Relaxed point defects in AgInMg2Se4 (Pmn21)

Each is one defect in a periodic cell, named by the atoms that it adds and removes. Nearby atoms may have rearranged, and its site needn't be the most stable one. Unless it was free, the lattice is the bulk crystal's, which may come from another functional.

Mg in place of one Se atom (Ag6In6Mg13Se23, charge +1, atomic moments summing to 0.6 μB), loosely relaxed in r2SCAN:
48
Lattice="0 7.2989 -6.9513 8.5807 0 -6.9513 -8.5807 -7.2989 -6.9513" pbc="T T T"
Se 0.112 -1.234 -18.297
Ag -0.915 0.82 -16.853
Se -2.095 -2.401 -14.891
Se 4.206 1.38 -14.939
Se 2.135 -2.416 -14.795
Se 6.43 4.814 -14.767
Se -4.332 1.289 -14.568
Se 0.145 -6.136 -14.519
Se -0.047 1.232 -14.491
Mg -2.052 -4.79 -13.994
In -0.004 -1.291 -13.85
Ag -4.253 -1.256 -13.767
Mg 2.192 2.384 -13.834
Mg -2.21 2.453 -13.702
Mg 0.932 -5.76 -11.992
Se -1.433 -4.492 -11.533
Se 0.081 -1.133 -11.254
Se 2.163 2.387 -11.256
Se 6.5 2.448 -11.347
Se 4.361 -1.153 -11.247
Se -4.148 -1.129 -11.151
Se -2.395 2.436 -11.178
Se 4.281 5.943 -11.247
Se -6.043 -4.823 -11.09
In -4.895 1.463 -10.709
Mg 6.471 4.876 -10.517
Mg -6.253 -2.267 -10.43
In 4.356 1.319 -10.389
Mg 2.19 4.781 -10.377
Mg -2.014 -2.269 -10.319
Ag -0.148 1.344 -10.26
In -3.737 -6.26 -10.237
Mg 2.203 -1.907 -10.212
Mg -6.402 -4.889 -8.449
Se -2.114 -2.463 -7.756
Se 2.094 -2.48 -7.775
Se 4.377 1.333 -7.77
Se 2.205 4.739 -7.781
Se 0.056 1.215 -7.591
In 0.035 5.87 -7.05
Ag -4.258 -1.045 -6.995
Mg -2.219 2.349 -7.019
Ag 4.263 -1.183 -6.92
In -0.009 -1.276 -6.832
Mg 2.221 2.356 -6.791
Se 0.035 -1.355 -4.22
Ag 0.199 1.255 -3.797
Mg -2.164 -2.468 -3.446

Mg in place of one Se atom (Ag6In6Mg13Se23, charge +3, atomic moments summing to 0.6 μB), relaxed in r2SCAN:
48
Lattice="0 7.2989 -6.9513 8.5807 0 -6.9513 -8.5807 -7.2989 -6.9513" pbc="T T T"
Se -0.068 -1.33 -18.137
Se -2.307 -2.538 -14.779
Se -4.299 1.13 -14.728
Se 6.371 4.62 -14.702
Se 4.394 1.14 -14.649
Se -0.119 -6.254 -14.526
Mg -2.294 -4.954 -13.9
Ag -4.387 -1.341 -13.756
In 0 -2.68 -13.557
Mg 3.208 3.022 -13.48
Ag -0.021 -6.053 -11.521
Se 2.198 -4.649 -11.286
Se 4.589 -1.151 -11.262
Se -2.198 2.439 -11.291
Se 6.464 2.474 -11.284
Se -2.254 -4.677 -11.235
Se -0.004 -1.417 -11.194
Se -4.56 -1.034 -11.169
Se 2.232 2.437 -11.246
Se 4.238 6.066 -11.212
Mg -2.44 -2.131 -10.555
Mg 2.423 -2.117 -10.574
In -4.349 -6.06 -10.367
Ag -0.006 1.162 -10.448
Mg 6.36 4.871 -10.38
Mg -6.516 -2.472 -10.347
In 4.39 1.292 -10.33
In -4.336 1.369 -10.255
Mg 2.172 4.837 -10.279
Mg 0.011 -3.742 -9.692
Se 1.949 -2.681 -8.049
Se -1.833 -2.608 -8.032
Se -6.234 -2.606 -7.811
Se 0.118 1.113 -7.794
Se 4.232 1.084 -7.75
Se 2.059 4.747 -7.745
Mg -6.476 -5.074 -7.048
Ag -4.079 -1.428 -6.928
Ag 4.207 -1.432 -6.891
Mg -1.982 2.205 -6.894
Mg 2.178 2.351 -6.874
In 0.103 -1.247 -6.806
In -0.096 5.824 -6.839
Mg -3.036 -4.336 -6.65
Se 0.07 -1.328 -4.253
Se 2.136 2.431 -4.308
Mg -2.027 -2.496 -3.343
Ag -0.017 1.184 -3.301

Mg in place of one Ag atom (Ag5In6Mg13Se24, charge +1), loosely relaxed in r2SCAN:
48
Lattice="0 7.2989 -6.9513 8.5807 0 -6.9513 -8.5807 -7.2989 -6.9513" pbc="T T T"
Se 0.003 -1.259 -18.216
Mg -0.001 1.194 -17.404
Se -2.13 -2.457 -14.795
Se 2.145 -2.447 -14.792
Se 0.005 1.207 -14.8
Se -4.281 1.333 -14.763
Se 4.288 1.327 -14.77
Se 6.458 4.847 -14.775
Se 0.013 -6.069 -14.671
Mg -2.142 -4.879 -13.925
In 0.004 -1.292 -13.923
Ag -4.296 -1.18 -13.874
Mg -2.135 2.447 -13.914
Mg 2.15 2.445 -13.91
Se -2.119 -4.882 -11.301
Se 2.121 -4.88 -11.295
Se 0.003 -1.314 -11.329
Se 2.159 2.445 -11.337
Se -2.184 2.461 -11.339
Se 6.418 2.453 -11.32
Se -4.284 -1.229 -11.215
Se 4.298 -1.23 -11.206
Se 4.293 6.073 -11.215
In -4.313 -6.072 -10.405
Mg -6.41 -2.439 -10.412
Mg -2.134 -2.409 -10.429
Mg 2.148 -2.398 -10.428
In -4.261 1.233 -10.405
Ag -0.023 1.195 -10.392
In 4.283 1.255 -10.435
Mg 2.147 4.858 -10.425
Mg 6.413 4.853 -10.42
Se -2.099 -2.453 -7.862
Se 2.112 -2.454 -7.861
Se 4.29 1.332 -7.829
Se 2.124 4.847 -7.837
Se 0.006 1.221 -7.736
Mg -6.432 -4.865 -6.963
Mg 2.143 2.424 -6.957
In 0.003 6.045 -6.98
Ag -4.253 -1.185 -6.908
In 0.01 -1.246 -6.937
Ag 4.276 -1.179 -6.931
Mg -2.129 2.423 -6.946
Se 2.188 2.46 -4.37
Se 0.005 -1.332 -4.337
Mg -2.144 -2.426 -3.458
Ag 0.001 1.183 -3.449

In in place of one Se atom (Ag6In7Mg12Se23, charge +1), relaxed in r2SCAN:
48
Lattice="0 7.2989 -6.9513 8.5807 0 -6.9513 -8.5807 -7.2989 -6.9513" pbc="T T T"
Se 0.088 -1.339 -18.261
Ag -0.437 0.958 -17.172
Se 4.305 1.325 -14.86
Se -2.107 -2.452 -14.825
Se 2.201 -2.449 -14.778
Se 6.464 4.797 -14.759
Se -4.299 1.278 -14.749
Se -0.05 -6.14 -14.608
Se 0.023 1.205 -14.635
In 0.03 -1.293 -13.954
Mg -2.186 -4.851 -13.923
Mg 2.247 2.334 -13.866
Mg -2.136 2.409 -13.772
Ag -4.265 -1.251 -13.748
In 1.213 -4.605 -11.936
Se 6.521 2.462 -11.38
Se -2.215 -4.781 -11.335
Se 0.057 -1.545 -11.326
Se 2.2 2.335 -11.282
Se 4.389 -1.212 -11.191
Se -4.182 -1.038 -11.155
Se -2.035 2.387 -11.242
Se 4.327 5.989 -11.214
Se -6.331 -4.821 -11.117
In -4.626 1.673 -10.645
Mg 6.504 4.847 -10.451
In -4.154 -6.179 -10.385
Mg -6.241 -2.241 -10.436
Ag 0.051 0.961 -10.357
In 4.431 1.299 -10.446
Mg 2.189 4.754 -10.38
Mg -2.205 -2.348 -10.315
Mg 2.203 -1.526 -10.015
Mg -6.523 -4.927 -8.381
Se -2.093 -2.498 -7.758
Se 4.281 1.308 -7.819
Se 2.181 4.773 -7.791
Se 2.106 -2.494 -7.722
Se 0.066 1.141 -7.687
Mg -2.149 2.34 -7.03
In 0.03 5.933 -6.981
Ag 4.31 -1.197 -6.922
Ag -4.198 -1.082 -6.917
In -0.009 -1.303 -6.797
Mg 2.148 2.379 -6.85
Se 0.065 -1.34 -4.213
Mg -2.074 -2.533 -3.435
Ag -0.014 1.167 -3.382

In in place of one Se atom (Ag6In7Mg12Se23, charge +3), relaxed in r2SCAN:
48
Lattice="0 7.2989 -6.9513 8.5807 0 -6.9513 -8.5807 -7.2989 -6.9513" pbc="T T T"
Se 0.043 -1.235 -18.224
Ag -0.169 1.19 -17.193
Se -2.103 -2.512 -14.829
Se 2.187 -2.46 -14.826
Se -4.288 1.209 -14.83
Se 6.494 4.745 -14.76
Se -0.083 -6.156 -14.653
Se 4.308 1.258 -14.675
Se 0.024 1.165 -14.574
Mg -2.202 -4.925 -13.955
In 0.034 -1.383 -13.918
Ag -4.269 -1.291 -13.947
Mg -2.203 2.355 -13.912
Mg 2.175 2.333 -13.748
Se -2.119 -4.777 -11.367
Se 6.653 2.448 -11.428
Se -4.266 -1.129 -11.286
Se -2.285 2.447 -11.303
Se 4.3 5.961 -11.262
Se 0.16 -1.558 -11.231
Se 2.214 2.298 -11.185
Se 4.129 -1.239 -11.031
In -4.107 -6.185 -10.463
In 1.741 -3.853 -10.509
Mg -6.376 -2.321 -10.454
Ag -0.176 1.112 -10.486
In 4.576 1.303 -10.548
Mg 6.5 4.86 -10.464
Mg -2.184 -2.376 -10.361
In -4.312 1.232 -10.294
Mg 2.181 4.774 -10.323
Mg 2.102 -0.399 -9.498
Mg -6.526 -4.964 -8.252
Se 2.042 -2.569 -7.921
Se 4.213 1.196 -7.905
Se -2.231 -2.508 -7.789
Se 0.181 0.974 -7.798
Se 2.117 4.741 -7.758
Mg -2.011 2.321 -7.065
Ag 4.311 -1.31 -6.957
In 0.015 5.983 -6.927
In -0.1 -1.466 -6.817
Mg 2.17 2.372 -6.815
Ag -4.326 -1.226 -6.711
Se -0.002 -1.468 -4.261
Se 2.268 2.426 -4.187
Mg -2.23 -2.424 -3.398
Ag 0.062 1.03 -3.393

In in place of one Se atom (Ag6In7Mg12Se23, charge -1), relaxed in r2SCAN:
48
Lattice="0 7.2989 -6.9513 8.5807 0 -6.9513 -8.5807 -7.2989 -6.9513" pbc="T T T"
Se 0.033 -1.485 -18.305
Se 4.264 1.3 -14.866
Se -0.097 -6.239 -14.819
Se 0.131 1.24 -14.84
Se 6.401 4.769 -14.812
Se 2.123 -2.65 -14.702
Se -2.039 -2.438 -14.72
Se -4.305 1.345 -14.603
In 0.127 -1.195 -13.893
Mg -2.015 2.398 -13.894
Mg 2.224 2.463 -13.895
Mg -2.119 -4.853 -13.847
Ag -4.234 -1.222 -13.729
Ag 0.045 -6.189 -12.045
Se 6.353 2.532 -11.353
Se -2.29 -4.85 -11.265
Se 0.127 -1.466 -11.279
Se -1.974 2.404 -11.339
Se 2.162 2.375 -11.288
Se 4.305 -1.235 -11.191
Se -4.252 -1.144 -11.098
Se 4.317 6.106 -11.042
In -4.509 1.621 -10.76
In 1.314 -4.637 -10.407
Mg -6.326 -2.412 -10.357
Mg -2.143 -2.388 -10.412
In 4.324 1.253 -10.42
Mg 2.167 4.806 -10.449
In -4.362 -6.011 -10.253
Ag 0.038 0.994 -10.307
Mg 6.453 4.899 -10.331
Mg 2.274 -2.09 -9.888
Se 2.2 4.798 -7.858
Se -2.083 -2.459 -7.803
Se 4.316 1.376 -7.815
Se 0 1.214 -7.651
Se 2.261 -2.249 -7.354
Ag -4.355 -1.165 -6.988
Mg -2.234 2.348 -6.984
In 0.003 5.855 -7.034
Mg 2.158 2.412 -6.889
In -0.042 -1.241 -6.788
Mg -6.571 -5.069 -6.657
Ag 4.567 -1.002 -6.704
Se 2.147 2.472 -4.317
Se -0.014 -1.317 -4.197
Ag -0.09 1.256 -3.602
Mg -2.149 -2.527 -3.491

In in place of one Se atom (Ag6In7Mg12Se23, charge -3), relaxed in r2SCAN:
48
Lattice="0 7.2989 -6.9513 8.5807 0 -6.9513 -8.5807 -7.2989 -6.9513" pbc="T T T"
Se -0.134 -1.231 -18.278
Ag 0.002 1.288 -17.448
Se -2.142 -2.365 -14.936
Se 2.006 -2.38 -14.836
Se -0.009 1.37 -14.789
Se 4.267 1.356 -14.759
Se 6.451 4.848 -14.781
Se 0.015 -6.028 -14.685
Ag -4.289 -1.051 -14.042
Mg -2.216 2.372 -13.934
Mg -2.026 -4.641 -13.791
In -0.143 -1.067 -13.761
Mg 2.094 2.414 -13.756
Se -1.448 -3.964 -11.368
Se 2.325 -4.816 -11.342
Se -4.557 -1.254 -11.333
Se 6.497 2.336 -11.282
Se -2.194 2.425 -11.331
In 0.292 -1.825 -11.161
Se 2.001 2.104 -11.199
Se 4.155 5.71 -11.153
Se 4.531 -1.175 -11.098
In -3.854 -6.093 -10.885
Mg 1.98 4.633 -10.491
Mg 6.36 4.776 -10.516
Mg -6.641 -2.486 -10.424
In -4.287 1.151 -10.439
In 4.303 1.318 -10.334
Ag -0.978 0.412 -10.196
Mg 2.678 -2.594 -10.127
Mg -2.539 -2.09 -10.09
In -0.031 -1.258 -8.132
Se -4.301 -5.895 -7.985
Se 2.089 4.864 -7.873
Se 0.017 1.346 -7.694
Se 4.375 1.464 -7.711
Se -2.311 -2.447 -7.587
Se 2.261 -2.443 -7.62
Mg -6.357 -4.799 -7.014
In 0 6.083 -6.979
Mg -2.138 2.42 -6.893
Ag -4.53 -1.132 -6.773
Mg 2.136 2.5 -6.849
Ag 4.404 -0.998 -6.73
Se 0.064 -1.475 -4.598
Se 2.14 2.466 -4.34
Mg -1.907 -2.415 -3.465
Ag 0.165 0.871 -3.484

In in place of one Se atom (Ag6In7Mg12Se23, charge +2, atomic moments summing to 0.6 μB), loosely relaxed in r2SCAN:
48
Lattice="0 7.2989 -6.9513 8.5807 0 -6.9513 -8.5807 -7.2989 -6.9513" pbc="T T T"
Se 0.048 -1.259 -18.224
Ag -0.349 1.118 -17.171
Se -2.114 -2.505 -14.827
Se 2.184 -2.448 -14.81
Se -4.294 1.213 -14.811
Se 6.507 4.739 -14.773
Se 4.348 1.238 -14.721
Se -0.087 -6.154 -14.641
Se 0.026 1.153 -14.561
Mg -2.221 -4.923 -13.958
In 0.025 -1.375 -13.893
Mg -2.184 2.359 -13.864
Ag -4.261 -1.283 -13.829
Mg 2.244 2.276 -13.766
Se -2.22 -4.762 -11.385
Se 6.649 2.475 -11.445
Se -2.16 2.444 -11.295
Se 4.297 5.969 -11.259
Se 0.162 -1.561 -11.24
Se -4.24 -1.042 -11.211
Se 2.239 2.304 -11.203
Se 4.191 -1.226 -11.048
In 4.591 1.297 -10.571
Ag -0.099 1.056 -10.495
Mg 6.497 4.866 -10.458
In -4.158 -6.175 -10.447
In 1.514 -4.083 -10.432
Mg -6.32 -2.264 -10.439
Mg -2.194 -2.329 -10.375
In -4.475 1.486 -10.43
Mg 2.183 4.763 -10.331
Mg 2.135 -0.501 -9.541
Mg -6.53 -4.945 -8.234
Se 2.068 -2.598 -7.916
Se 4.211 1.194 -7.918
Se -2.192 -2.524 -7.799
Se 0.199 0.966 -7.789
Se 2.138 4.751 -7.76
Mg -2.024 2.292 -7.093
Ag 4.316 -1.315 -6.965
In 0.018 5.973 -6.928
In -0.064 -1.481 -6.822
Mg 2.171 2.373 -6.818
Ag -4.285 -1.212 -6.74
Se 0.031 -1.425 -4.26
Se 2.24 2.465 -4.178
Mg -2.18 -2.455 -3.429
Ag 0.048 1.071 -3.39

In in place of one Se atom (Ag6In7Mg12Se23, charge -2, atomic moments summing to 0.6 μB), relaxed in r2SCAN:
48
Lattice="0 7.2989 -6.9513 8.5807 0 -6.9513 -8.5807 -7.2989 -6.9513" pbc="T T T"
Se 0.052 -1.536 -18.307
Se 0.153 1.395 -15.044
Se 4.264 1.313 -14.888
Se -0.086 -6.239 -14.815
Se 6.407 4.775 -14.819
Se 2.094 -2.679 -14.679
Se -2.075 -2.504 -14.742
Se -4.278 1.326 -14.574
Mg 2.206 2.475 -13.951
Mg -2.131 -4.874 -13.856
Mg -1.963 2.407 -13.925
In 0.077 -1.083 -13.817
Ag -4.208 -1.246 -13.712
Ag 0.071 -6.234 -12.012
Se -1.992 2.435 -11.363
Se 6.356 2.527 -11.376
Se -2.27 -4.885 -11.269
Se 2.157 2.382 -11.323
Se 4.316 -1.21 -11.19
Se 0.108 -1.443 -11.091
Se -4.243 -1.239 -11.076
Se 4.332 6.101 -11.037
In -4.533 1.543 -10.826
In 1.353 -4.568 -10.475
Mg 2.175 4.805 -10.472
In 4.317 1.271 -10.429
Mg -6.321 -2.465 -10.299
Mg -2.127 -2.435 -10.347
Ag -0.004 1.059 -10.312
Mg 6.459 4.874 -10.318
In -4.343 -6.01 -10.225
Mg 2.301 -2.085 -9.887
Se 2.204 4.797 -7.874
Se 4.296 1.353 -7.818
Se -2.141 -2.43 -7.745
Se 0.001 1.231 -7.638
Se 2.272 -2.236 -7.349
Ag -4.437 -1.145 -6.989
Mg -2.241 2.349 -7.002
In 0.013 5.858 -7.033
Mg 2.161 2.422 -6.886
In -0.046 -1.245 -6.82
Ag 4.578 -1.004 -6.688
Mg -6.554 -5.057 -6.623
Se 2.151 2.44 -4.319
Se -0.006 -1.322 -4.213
Ag -0.095 1.25 -3.591
Mg -2.15 -2.513 -3.501

In in place of one Se atom (Ag6In7Mg12Se23, charge -4, atomic moments summing to 0.6 μB), relaxed in r2SCAN:
48
Lattice="0 7.2989 -6.9513 8.5807 0 -6.9513 -8.5807 -7.2989 -6.9513" pbc="T T T"
Se -0.166 -1.201 -18.286
Se 2.653 2.356 -18.244
Ag 0.303 1.338 -17.463
Se -2.13 -2.374 -14.913
Se 6.455 4.87 -14.864
Se 1.998 -2.437 -14.828
Se 0.012 1.317 -14.823
Se 0.03 -6.013 -14.639
Se 4.221 1.404 -14.609
Ag -4.332 -1.081 -14.114
Mg -2.188 2.355 -13.968
Mg -2.032 -4.628 -13.736
In -0.11 -1.095 -13.67
Mg 2.053 2.396 -13.717
Se -4.687 -1.492 -11.497
Se -1.94 2.532 -11.448
Se -1.346 -4 -11.336
Se 6.472 2.406 -11.259
Se 1.966 2.167 -11.156
Se 4.162 5.794 -11.189
Se 4.496 -1.136 -11.083
In 0.312 -1.794 -11.022
In -3.93 -5.975 -10.944
Mg 1.979 4.7 -10.62
Mg 6.336 4.838 -10.478
Mg -6.713 -2.539 -10.423
In -3.901 0.873 -10.361
In 4.273 1.366 -10.344
Mg -2.595 -2.081 -10.205
Mg 2.706 -2.686 -10.126
Ag -1.14 0.297 -10.076
Se -4.292 -5.913 -8.035
Se 2.014 4.879 -7.997
Se -2.416 -2.484 -7.674
In -0.108 -1.246 -7.663
Se -0.052 1.386 -7.736
Se 4.358 1.489 -7.712
Se 2.236 -2.468 -7.614
In -0.024 6.086 -6.979
Mg -6.291 -4.82 -6.924
Mg -2.198 2.468 -6.872
Mg 2.096 2.538 -6.912
Ag -4.557 -1.11 -6.779
Ag 4.409 -1.02 -6.805
Se 0.045 -1.33 -4.704
Se 2.005 2.428 -4.405
Mg -1.926 -2.401 -3.591
Ag 0.062 0.943 -3.403

In in place of one Ag atom (Ag5In7Mg12Se24, charge +2), relaxed in r2SCAN:
48
Lattice="0 7.2989 -6.9513 8.5807 0 -6.9513 -8.5807 -7.2989 -6.9513" pbc="T T T"
Se 0.006 -1.294 -18.237
In -0.002 1.196 -17.397
Se -2.148 -2.455 -14.788
Se 2.175 -2.443 -14.776
Se 0.01 1.204 -14.755
Se -4.283 1.323 -14.753
Se 4.3 1.321 -14.752
Se 6.445 4.84 -14.762
Se 0.015 -6.065 -14.686
Mg -2.146 -4.895 -13.99
In 0.007 -1.361 -13.92
Ag -4.315 -1.184 -13.877
Mg -2.175 2.486 -13.911
Mg 2.202 2.488 -13.896
Se -2.156 -4.871 -11.317
Se 2.159 -4.863 -11.301
Se 0.004 -1.288 -11.34
Se 2.155 2.434 -11.34
Se -2.197 2.47 -11.348
Se 6.426 2.455 -11.315
Se -4.275 -1.246 -11.228
Se 4.305 -1.233 -11.199
Se 4.279 6.06 -11.234
In -4.378 -6.117 -10.38
Mg -6.369 -2.454 -10.384
Mg -2.115 -2.364 -10.407
Mg 2.142 -2.333 -10.403
In -4.207 1.188 -10.368
Ag -0.034 1.218 -10.392
In 4.285 1.253 -10.441
Mg 2.137 4.842 -10.43
Mg 6.367 4.837 -10.405
Se -2.091 -2.437 -7.858
Se 2.107 -2.436 -7.855
Se 4.28 1.331 -7.836
Se 2.13 4.837 -7.839
Se 0.004 1.221 -7.747
In 0.003 6.044 -7.062
Mg -6.439 -4.871 -7.006
Mg 2.135 2.412 -6.969
Ag -4.228 -1.178 -6.883
In 0.011 -1.23 -6.916
Ag 4.275 -1.171 -6.946
Mg -2.114 2.419 -6.935
Se 2.186 2.468 -4.379
Se 0.003 -1.333 -4.324
Ag -0.001 1.179 -3.467
Mg -2.143 -2.419 -3.445

In in place of one Ag atom (Ag5In7Mg12Se24, charge +1, atomic moments summing to 0.7 μB), relaxed in r2SCAN:
48
Lattice="0 7.2989 -6.9513 8.5807 0 -6.9513 -8.5807 -7.2989 -6.9513" pbc="T T T"
Se 0.003 -1.421 -18.275
In -0.002 1.228 -17.466
Se -2.128 -2.443 -14.803
Se 2.151 -2.433 -14.8
Se -4.28 1.319 -14.783
Se 4.306 1.33 -14.765
Se 6.445 4.841 -14.79
Se 0.008 1.202 -14.667
Se 0.01 -6.072 -14.614
Mg -2.173 -4.87 -13.968
In 0.008 -1.312 -13.896
Ag -4.299 -1.182 -13.872
Mg -2.159 2.453 -13.895
Mg 2.178 2.452 -13.895
Se -2.315 -4.793 -11.366
Se 2.312 -4.773 -11.352
Se 0.003 -1.355 -11.303
Se 2.166 2.437 -11.334
Se 6.416 2.44 -11.311
Se -2.112 2.463 -11.326
Se -4.287 -1.202 -11.217
Se 4.313 -1.219 -11.211
Se 4.283 6.062 -11.226
In -4.396 -6.086 -10.418
Mg -6.383 -2.457 -10.41
Mg -2.162 -2.38 -10.407
Mg 2.177 -2.354 -10.399
In -4.186 1.249 -10.396
Ag 0.015 1.157 -10.392
In 4.285 1.252 -10.44
Mg 2.146 4.845 -10.44
Mg 6.385 4.831 -10.419
Se 2.137 4.841 -7.859
Se -2.1 -2.453 -7.848
Se 2.111 -2.451 -7.843
Se 4.267 1.327 -7.84
Se 0.002 1.216 -7.741
Mg -6.408 -4.852 -6.996
Mg 2.13 2.427 -6.958
In 0.005 6.013 -7.013
Ag -4.248 -1.178 -6.906
In 0.006 -1.243 -6.922
Ag 4.279 -1.171 -6.935
Mg -2.12 2.427 -6.935
Se 2.115 2.451 -4.37
Se 0.008 -1.323 -4.323
Mg -2.141 -2.424 -3.463
Ag -0.031 1.169 -3.391

In in place of one Mg atom (Ag6In7Mg11Se24, charge -1), relaxed in r2SCAN:
48
Lattice="0 7.2989 -6.9513 8.5807 0 -6.9513 -8.5807 -7.2989 -6.9513" pbc="T T T"
Se -0.03 -1.35 -18.335
Se 2.185 2.287 -18.069
Ag -0.057 1.127 -17.214
Se 2.288 -1.37 -15.352
Se -2.042 -2.447 -14.781
Se 6.428 4.775 -14.794
Se -0.048 -6.167 -14.735
Se -0.152 1.326 -14.562
Se 4.4 1.399 -14.609
In 0.124 -1.232 -13.988
Ag -4.253 -1.106 -14.015
Mg -2.112 -4.906 -13.939
Mg 2.114 2.362 -13.925
Mg -2.298 2.451 -13.822
Se 0.11 -1.41 -11.356
Se -2.177 -4.913 -11.35
Se -4.13 -1.281 -11.347
Se -2.26 2.356 -11.255
Se 2.155 2.394 -11.318
Se 6.411 2.438 -11.271
Se 4.304 -1.302 -11.158
Se 4.292 6.067 -11.149
Mg -6.372 -2.392 -10.692
Mg -2.056 -2.498 -10.478
In -4.307 -6.029 -10.373
Mg 2.183 -2.573 -10.369
Ag -0.058 1.097 -10.445
In 4.278 1.201 -10.441
Mg 2.158 4.81 -10.418
Mg 6.456 4.864 -10.406
In -4.34 1.065 -10.227
Se -2.114 -2.46 -7.882
Se -4.453 -5.87 -7.802
Se 2.157 -2.484 -7.795
Se 4.3 1.3 -7.836
Se 2.123 4.807 -7.842
Se 0.043 1.16 -7.749
Mg 2.161 2.39 -6.962
In -0.047 6.01 -7.014
In -6.701 -4.205 -6.935
In 0.012 -1.32 -6.947
Ag 4.315 -1.187 -6.856
Mg -2.021 2.424 -6.882
Ag -4.207 -1.199 -6.822
Se 2.14 2.418 -4.388
Se -0.009 -1.415 -4.346
Mg -2.147 -2.544 -3.453
Ag -0.034 1.1 -3.451

In in place of one Mg atom (Ag12In13Mg23Se48, charge +1), relaxed in r2SCAN:
96
Lattice="8.5807 7.2989 -6.9513 -8.5807 7.2989 -6.9513 0 14.5978 6.9513" pbc="T T T"
Se 0.008 13.275 -11.301
Mg -2.149 12.178 -10.43
Mg 2.148 12.157 -10.418
Ag -0.056 15.768 -10.369
Se -2.111 12.134 -7.855
Se 2.121 19.427 -7.851
Se -4.285 8.579 -7.837
Se 4.301 8.623 -7.829
Se 2.125 12.13 -7.847
Se -4.291 15.926 -7.83
Se 4.287 15.923 -7.819
Se -2.118 19.432 -7.844
Se -0.007 8.508 -7.739
Se 0.004 15.808 -7.731
Se 0.003 23.105 -7.736
In -6.438 9.746 -6.952
Mg 2.142 9.715 -6.958
Mg -2.138 17.022 -6.952
In 0.001 20.631 -6.95
Mg -2.116 9.741 -6.944
Mg 6.417 9.747 -6.941
In 0.01 13.332 -6.947
Ag -4.227 13.444 -6.898
Ag 4.288 13.405 -6.916
Mg 2.135 17.024 -6.934
In 0.016 27.868 -6.942
Se -2.172 9.773 -4.377
Se 2.169 9.765 -4.381
Se 6.41 9.771 -4.378
Se -6.413 17.049 -4.376
Se -2.166 17.055 -4.377
Se 2.167 17.055 -4.364
Se 6.411 17.053 -4.375
Se -2.16 24.361 -4.374
Se 2.165 24.356 -4.379
Se 0.002 5.976 -4.349
Se -4.295 6.077 -4.258
Se 4.298 6.095 -4.257
Se -6.431 9.748 -4.339
Se 0.002 13.267 -4.347
Se -4.284 13.388 -4.256
Se 4.292 13.387 -4.262
Se 0.005 20.566 -4.35
Se -4.287 20.671 -4.259
Se 4.29 20.679 -4.264
In -4.295 23.156 -3.556
Mg -2.144 4.869 -3.492
Mg 2.159 4.882 -3.526
In -4.242 8.533 -3.457
Ag 0.002 8.494 -3.459
In 4.286 8.574 -3.48
Mg -6.421 12.221 -3.461
Mg -2.146 12.186 -3.464
Mg 2.155 12.176 -3.476
Mg 6.419 12.178 -3.463
In -4.286 15.869 -3.475
In 4.291 15.86 -3.472
Mg -6.435 19.46 -3.494
Mg -2.137 19.464 -3.481
Mg 2.153 19.47 -3.477
Mg 6.428 19.467 -3.49
In 4.285 23.153 -3.484
Ag -0.004 15.78 -3.443
Ag 0.005 23.074 -3.449
Se -2.116 4.841 -0.911
Se 2.142 4.895 -0.897
Se -2.119 12.137 -0.894
Se 2.125 12.14 -0.899
Se -4.286 15.916 -0.875
Se 4.294 15.924 -0.866
Se -6.445 19.422 -0.911
Se -2.114 19.433 -0.902
Se 2.127 19.435 -0.895
Se 6.457 19.447 -0.902
Se -0.004 1.194 -0.821
Se 0.006 8.519 -0.797
Se -0.001 15.807 -0.783
In -0.05 6.073 0.03
Mg -2.137 9.732 0.003
Mg 2.148 9.735 0.001
In 0.003 13.333 -0.006
Ag -4.29 13.406 0.03
Ag 4.294 13.409 0.026
Mg -6.435 17.004 -0.004
Mg -2.139 17.016 -0.007
Mg 2.138 17.018 -0.017
Mg 6.447 17.02 -0.01
Ag -4.281 20.646 0.046
In 0.006 20.629 -0.005
Ag 4.285 20.712 0.034
Se -0.003 5.97 2.615
Se 0 13.262 2.599
Se -2.179 17.06 2.573
Se 2.158 17.063 2.575
Ag -0.015 15.779 3.439
Ag -0.005 8.494 3.511
